Relaxed structures: Si/Si0.90625Sn0.09375 on Si0.6875Ge0.3125(001)

Each layer is strained to the substrate's lattice, and an alloy is one quasirandom cell.

Bulk Si0.90625Sn0.09375, strained in its (001) plane (29 Si and 3 Sn atoms), relaxed in r2SCAN+rVV10:
32
Lattice="7.7782 0 0 0 7.7782 0 0 0 11.1128" pbc="T T T"
Si 0.021 3.912 0.722
Si 0.042 7.768 0.745
Si 3.854 0.089 0.848
Si 3.868 3.805 0.826
Si 5.854 0.018 2.115
Si 1.925 3.893 2.141
Si 5.853 3.87 2.113
Si 1.926 7.774 2.139
Si 1.926 1.923 3.469
Si 5.852 1.944 3.498
Si 5.833 5.831 3.473
Si 1.942 5.852 3.453
Si 0.021 1.921 4.827
Si 3.868 1.921 4.832
Si 0.035 5.847 4.811
Si 3.85 5.846 4.811
Si 0.134 3.878 6.097
Si 3.75 3.896 6.126
Si 0.024 0.001 6.196
Si 3.868 7.756 6.224
Sn 5.848 3.97 7.513
Si 5.856 7.703 7.512
Si 1.926 0.015 7.615
Si 1.921 3.867 7.607
Si 1.835 5.831 8.92
Si 1.936 1.941 9.038
Si 5.964 5.957 9.018
Sn 5.822 1.839 9.146
Si 0.034 5.859 10.435
Sn 3.876 5.852 10.431
Si 0.132 1.937 10.545
Si 3.742 1.933 10.559

A superlattice of the two layers (93 Si and 3 Sn atoms), relaxed in r2SCAN:
96
Lattice="7.7782 0 0 0 7.7782 0 0 0 32.8076" pbc="T T T"
Si 3.896 0.006 0.627
Si 3.9 3.889 0.636
Si 7.77 7.774 0.649
Si 7.766 3.899 0.659
Si 5.828 0.002 1.999
Si 1.949 3.895 1.988
Si 5.828 3.891 2.009
Si 1.949 7.776 1.985
Si 1.946 1.946 3.338
Si 1.95 5.836 3.345
Si 5.831 1.944 3.353
Si 5.827 5.838 3.353
Si 0.002 1.945 4.697
Si 3.885 1.945 4.7
Si 0.001 5.836 4.696
Si 3.887 5.836 4.706
Si 0.001 3.89 6.049
Si 0.001 0.001 6.05
Si 3.887 0.002 6.055
Si 3.887 3.889 6.054
Si 1.943 0 7.405
Si 5.834 0.001 7.404
Si 1.943 3.889 7.405
Si 5.834 3.888 7.404
Si 1.944 1.944 8.757
Si 5.834 1.944 8.758
Si 1.944 5.834 8.756
Si 5.834 5.834 8.757
Si 0.001 1.943 10.11
Si 3.888 1.943 10.109
Si 0.002 5.833 10.109
Si 3.888 5.833 10.109
Si 0.003 3.888 11.459
Si 3.886 3.888 11.46
Si 0.002 7.777 11.463
Si 3.888 7.776 11.464
Si 1.944 3.887 12.818
Si 5.835 3.888 12.803
Si 1.944 7.776 12.821
Si 5.835 7.775 12.813
Si 1.944 1.944 14.175
Si 5.835 1.948 14.155
Si 1.943 5.83 14.174
Si 5.836 5.826 14.16
Si 3.901 1.946 15.515
Si 7.767 1.946 15.519
Si 3.897 5.825 15.515
Si 7.771 5.826 15.525
Si 7.761 0 16.866
Si 3.897 3.886 16.877
Si 7.772 3.882 16.887
Si 3.908 7.774 16.855
Si 1.951 0.002 18.167
Si 1.951 3.879 18.224
Si 5.828 7.77 18.249
Si 5.829 3.888 18.253
Si 1.959 1.908 19.55
Si 1.947 5.861 19.523
Si 5.822 1.939 19.607
Si 5.831 5.83 19.624
Si 0.029 1.914 20.902
Si 0.053 5.85 20.921
Si 3.835 5.849 20.929
Si 3.863 1.915 20.963
Si 0.143 3.868 22.198
Si 3.743 3.898 22.249
Si 0.031 0.007 22.305
Si 3.864 7.753 22.353
Sn 5.854 3.967 23.631
Si 5.861 7.705 23.634
Si 1.923 0.018 23.742
Si 1.917 3.863 23.731
Si 1.833 5.831 25.045
Si 5.967 5.959 25.147
Si 1.936 1.941 25.17
Sn 5.822 1.836 25.286
Si 0.04 5.865 26.569
Sn 3.871 5.858 26.567
Si 0.14 1.935 26.687
Si 3.733 1.929 26.703
Si 0.027 3.918 27.968
Si 0.058 7.766 28.01
Si 3.834 0.089 28.122
Si 3.862 3.807 28.078
Si 5.857 3.872 29.349
Si 5.857 0.025 29.355
Si 1.92 3.905 29.405
Si 1.919 7.772 29.46
Si 5.865 1.95 30.737
Si 5.835 5.835 30.697
Si 1.913 1.961 30.767
Si 1.94 5.825 30.78
Si 3.896 1.953 32.075
Si 7.77 1.953 32.13
Si 3.906 5.832 32.089
Si 7.758 5.831 32.097
